Relaxed structures: Fm-3m SrF2(110) on Pn-3m Cu2O(110)

3 cells of SrF2(110) on 3 of Cu2O(110), with [1-1-2] along [1-11]; the film is strained by +3.9% and +3.9% in the plane and −3.2% along its normal. The learned potential PET-MAD placed the film on the substrate, for up to three pairs of terminations. DFT then relaxed up to 6 Å on each side of the interface, with the rest of the substrate held and the rest of the film rigid, and the same atoms of each slab alone.

The interface (96 Cu, 54 F, 48 O and 27 Sr atoms), relaxed in r2SCAN+rVV10:
225
Lattice="4.2398 5.996 0 -8.4796 5.996 0 0 0 53.76" pbc="T T F"
Cu -2.422 3.002 6.907
Cu 1.818 3.002 6.907
Cu -2.422 8.998 6.907
O -4.191 3.002 7.56
O 0.049 3.002 7.56
O -6.235 6.001 7.589
O -1.995 6.001 7.589
O 2.245 6.001 7.589
O -4.191 8.998 7.56
Cu -0.877 1.411 7.718
Cu -5.115 4.595 7.722
Cu -0.875 4.595 7.722
Cu -5.117 7.407 7.718
Cu -0.877 7.407 7.718
Cu -5.115 10.591 7.722
Cu -7.337 6.001 9.036
Cu -3.097 6.001 9.036
Cu 1.143 6.001 9.036
Cu -3.316 2.997 9.223
Cu 0.923 2.997 9.223
Cu -3.316 8.993 9.223
O -8.429 6.001 10.536
O -4.189 6.001 10.536
O 0.05 6.001 10.536
Cu -1 1.518 10.579
O -2.087 3.004 10.602
Cu -5.236 4.486 10.574
Cu -0.996 4.486 10.574
Cu -5.24 7.514 10.579
Cu -1 7.514 10.579
O -6.327 9 10.602
O -2.087 9 10.602
Cu -5.236 10.482 10.574
Cu -3.18 2.998 12.058
Cu 1.06 2.998 12.058
Cu -7.42 5.996 12.058
Cu -3.18 5.996 12.058
Cu 1.06 5.996 12.058
Cu -3.18 8.994 12.058
Cu -1.06 1.499 13.557
O -4.24 2.998 13.557
O 0 2.998 13.557
Cu -5.3 4.497 13.557
Cu -1.06 4.497 13.557
Cu 3.18 4.497 13.557
O -6.36 5.996 13.557
O -2.12 5.996 13.557
O 2.12 5.996 13.557
Cu -5.3 7.495 13.557
Cu -1.06 7.495 13.557
O -4.24 8.994 13.557
Cu -3.18 2.998 15.056
Cu 1.06 2.998 15.056
Cu -7.42 5.996 15.056
Cu -3.18 5.996 15.056
Cu 1.06 5.996 15.056
Cu -3.18 8.994 15.056
O 0 0 16.555
Cu -1.06 1.499 16.555
O -2.12 2.998 16.555
O 2.12 2.998 16.555
Cu -5.3 4.497 16.555
Cu -1.06 4.497 16.555
Cu 3.18 4.497 16.555
O -4.24 5.996 16.555
O 0 5.996 16.555
Cu -5.3 7.495 16.555
Cu -1.06 7.495 16.555
O -2.12 8.994 16.555
Cu -3.18 2.998 18.054
Cu 1.06 2.998 18.054
Cu -7.42 5.996 18.054
Cu -3.18 5.996 18.054
Cu 1.06 5.996 18.054
Cu -3.18 8.994 18.054
Cu -1.06 1.499 19.553
O -4.24 2.998 19.553
O 0 2.998 19.553
Cu -5.3 4.497 19.553
Cu -1.06 4.497 19.553
Cu 3.18 4.497 19.553
O -6.36 5.996 19.553
O -2.12 5.996 19.553
O 2.12 5.996 19.553
Cu -5.3 7.495 19.553
Cu -1.06 7.495 19.553
O -4.24 8.994 19.553
Cu -3.18 2.998 21.052
Cu 1.06 2.998 21.052
Cu -7.42 5.996 21.052
Cu -3.18 5.996 21.052
Cu 1.06 5.996 21.052
Cu -3.18 8.994 21.052
O 0 0 22.551
Cu -1.06 1.499 22.551
O -2.12 2.998 22.551
O 2.12 2.998 22.551
Cu -5.3 4.497 22.551
Cu -1.06 4.497 22.551
Cu 3.18 4.497 22.551
O -4.24 5.996 22.551
O 0 5.996 22.551
Cu -5.3 7.495 22.551
Cu -1.06 7.495 22.551
O -2.12 8.994 22.551
Cu -3.18 2.998 24.05
Cu 1.06 2.998 24.05
Cu -7.42 5.996 24.05
Cu -3.18 5.996 24.05
Cu 1.06 5.996 24.05
Cu -3.18 8.994 24.05
O -1.934 6.007 25.377
O 0.011 2.899 25.543
O -4.237 3.115 25.533
Cu -0.972 4.446 25.496
Cu -5.344 4.584 25.492
Cu -5.307 7.527 25.523
Cu -0.992 7.571 25.512
Cu -1.093 1.409 25.552
O 2.04 5.916 25.598
O -6.436 6.06 25.59
O -4.167 8.98 25.595
Cu -5.313 10.44 25.585
Cu -3.05 6.044 26.832
Cu -3.057 3.152 26.955
Cu -7.662 5.986 27.008
Cu 0.99 2.836 27.117
Cu -3.058 8.91 27.106
Cu 1.02 5.898 27.159
Cu -5.194 4.434 28.175
O -4.253 6.008 28.208
Cu -1.274 7.356 28.168
Cu -5.373 7.463 28.236
Cu -0.958 1.529 28.269
Cu -1.163 4.699 28.273
Cu 2.795 4.317 28.441
O -1.997 3.072 28.468
O 3.929 5.818 28.519
O 1.889 2.731 28.707
O -2.057 9.034 28.733
O 0.049 6.042 28.756
Cu 0.991 7.732 28.993
Cu -3.302 10.477 28.995
Cu -3.086 6.298 29.606
F -1.965 6.795 31.036
F -4.78 5.811 31.117
Sr -6.884 7.497 31.066
F 0.71 7.799 31.13
F -3.171 10.907 31.101
F -0.405 2.906 31.172
Sr 0.252 5.256 31.183
Sr -1.21 9.376 31.198
F 2.233 3.888 31.256
F 0.194 0.861 33.034
Sr -1.908 2.365 33.004
F -5.413 7.863 33.046
Sr -4.721 10.391 33.018
F -3.998 3.874 33.087
F -1.263 4.893 33.072
F 1.655 5.921 33.091
Sr -3.376 6.351 33.086
F -2.641 8.815 33.052
F -0.478 2.884 35.012
F 2.299 3.862 35.017
Sr 0.207 5.374 35.042
F -4.789 5.849 35.045
F -1.896 6.883 35.039
Sr -6.869 7.377 35.019
F 0.871 7.861 35.035
F -3.286 10.871 35.027
Sr -1.21 9.355 35.058
F 0.171 0.863 37.003
Sr -1.918 2.372 37.003
F -4.006 3.88 37.003
F -1.242 4.861 37.003
F 1.647 5.879 37.003
Sr -3.331 6.369 37.003
F -5.419 7.877 37.003
F -2.656 8.858 37.003
Sr -4.744 10.366 37.003
F -0.473 2.881 38.978
F 2.291 3.861 38.978
Sr 0.202 5.37 38.978
F -4.776 5.86 38.978
F -1.886 6.878 38.978
Sr -6.864 7.368 38.978
F 0.878 7.859 38.978
Sr -1.211 9.367 38.978
F -3.299 10.875 38.978
F 0.171 0.863 40.953
Sr -1.918 2.372 40.953
F -4.006 3.88 40.953
F -1.242 4.861 40.953
F 1.647 5.879 40.953
Sr -3.331 6.369 40.953
F -5.419 7.877 40.953
F -2.656 8.858 40.953
Sr -4.744 10.366 40.953
F -0.476 2.879 42.939
F 2.3 3.861 42.939
Sr 0.201 5.372 42.899
F -4.766 5.86 42.939
F -1.889 6.876 42.939
Sr -6.865 7.37 42.899
F 0.887 7.858 42.939
Sr -1.212 9.369 42.899
F -3.302 10.874 42.939
F 0.17 0.859 44.88
F -4.005 3.877 44.879
F -1.243 4.856 44.88
F 1.648 5.876 44.879
F -5.418 7.875 44.879
F -2.656 8.854 44.88
Sr -1.918 2.369 44.986
Sr -3.331 6.366 44.986
Sr -4.744 10.363 44.986
Sr 0.204 5.364 46.716
Sr -6.863 7.363 46.716
Sr -1.21 9.361 46.716
F -0.371 2.913 46.848
F 2.191 3.818 46.845
F -4.875 5.817 46.845
F -1.784 6.91 46.848
F 0.778 7.816 46.845
F -3.197 10.908 46.848

The strained slab of Fm-3m SrF2(110) alone (54 F and 27 Sr atoms), relaxed in r2SCAN+rVV10:
81
Lattice="4.2398 5.996 0 -8.4796 5.996 0 0 0 28.8" pbc="T T F"
F -0.368 2.908 6.531
F 2.194 3.818 6.532
F -4.869 5.817 6.532
F -1.781 6.91 6.53
F 0.778 7.813 6.533
F -3.196 10.906 6.53
Sr 0.206 5.362 6.66
Sr -6.859 7.362 6.661
Sr -1.206 9.361 6.659
Sr -1.917 2.365 8.388
Sr -3.327 6.365 8.388
Sr -4.739 10.363 8.389
F 0.175 0.858 8.497
F -4 3.877 8.496
F -1.239 4.851 8.497
F 1.652 5.873 8.496
F -5.413 7.875 8.496
F -2.652 8.853 8.496
F -0.474 2.876 10.44
F 2.301 3.859 10.44
F -4.765 5.858 10.44
F -1.885 6.874 10.441
F 0.887 7.855 10.441
F -3.3 10.872 10.441
Sr 0.206 5.366 10.48
Sr -6.861 7.366 10.48
Sr -1.208 9.364 10.479
F 0.174 0.861 12.425
Sr -1.914 2.37 12.425
F -4.002 3.878 12.425
F -1.239 4.858 12.425
F 1.651 5.877 12.425
Sr -3.328 6.367 12.425
F -5.416 7.875 12.425
F -2.652 8.856 12.425
Sr -4.741 10.364 12.425
F -0.469 2.878 14.4
F 2.294 3.859 14.4
Sr 0.206 5.367 14.4
F -4.772 5.858 14.4
F -1.883 6.876 14.4
Sr -6.861 7.366 14.4
F 0.881 7.856 14.4
Sr -1.208 9.365 14.4
F -3.296 10.873 14.4
F 0.174 0.861 16.375
Sr -1.914 2.37 16.375
F -4.002 3.878 16.375
F -1.239 4.858 16.375
F 1.651 5.877 16.375
Sr -3.328 6.367 16.375
F -5.416 7.875 16.375
F -2.652 8.856 16.375
Sr -4.741 10.364 16.375
Sr 0.205 5.37 18.321
Sr -6.862 7.368 18.321
Sr -1.209 9.367 18.321
F -0.472 2.877 18.361
F 2.304 3.859 18.361
F -4.763 5.858 18.361
F -1.886 6.874 18.361
F 0.89 7.856 18.361
F -3.299 10.872 18.361
F 0.174 0.857 20.302
F -4.002 3.875 20.301
F -1.24 4.854 20.302
F 1.651 5.874 20.301
F -5.415 7.872 20.301
F -2.653 8.852 20.302
Sr -1.914 2.367 20.408
Sr -3.328 6.364 20.408
Sr -4.741 10.361 20.408
Sr 0.207 5.362 22.138
Sr -6.859 7.361 22.138
Sr -1.206 9.359 22.138
F -0.367 2.911 22.27
F 2.195 3.816 22.267
F -4.872 5.815 22.267
F -1.78 6.908 22.27
F 0.781 7.814 22.267
F -3.194 10.906 22.27
